Relaxed surfaces of CaB2C14 (Pm)

Miller indices refer to the conventional cell with roughly a = 4.4 Å, b = 5.0 Å, c = 8.1 Å, beta = 100.3°. A slab's termination, or an adsorbate's site, needn't be the most stable one. Unless it was free, the lattice is the bulk crystal's, which may come from another functional.

A (001) slab (4 B, 28 C and 2 Ca atoms), relaxed in r2SCAN with the first 16 atoms held:
34
Lattice="4.3665 0 0 0 5.0405 0 0 0 27.51" pbc="T T F"
C 1.455 0 12.01
B 4.32 0 12.038
C 2.133 1.283 12.02
C 3.565 1.304 12.002
C 1.377 2.52 11.998
C 4.295 2.52 11.989
C 3.565 3.737 12.002
C 2.133 3.758 12.02
B 2.835 0 15.472
C 4.336 0 15.496
C 0.648 1.283 15.488
C 2.08 1.304 15.505
C 2.81 2.52 15.518
C 4.258 2.52 15.508
C 2.08 3.737 15.505
C 0.648 3.758 15.488
C 1.462 0 7.541
B 4.327 0 7.516
C 2.139 1.283 7.53
C 3.573 1.304 7.548
C 3.573 3.737 7.548
C 2.139 3.758 7.53
C 1.385 2.52 7.554
C 4.301 2.52 7.562
Ca 2.772 0 9.774
Ca 1.278 0 17.733
C 2.807 2.52 19.945
B 2.833 0 19.992
C 4.335 0 19.968
C 0.645 1.283 19.976
C 2.079 1.304 19.96
C 4.258 2.52 19.953
C 2.079 3.737 19.96
C 0.645 3.758 19.976
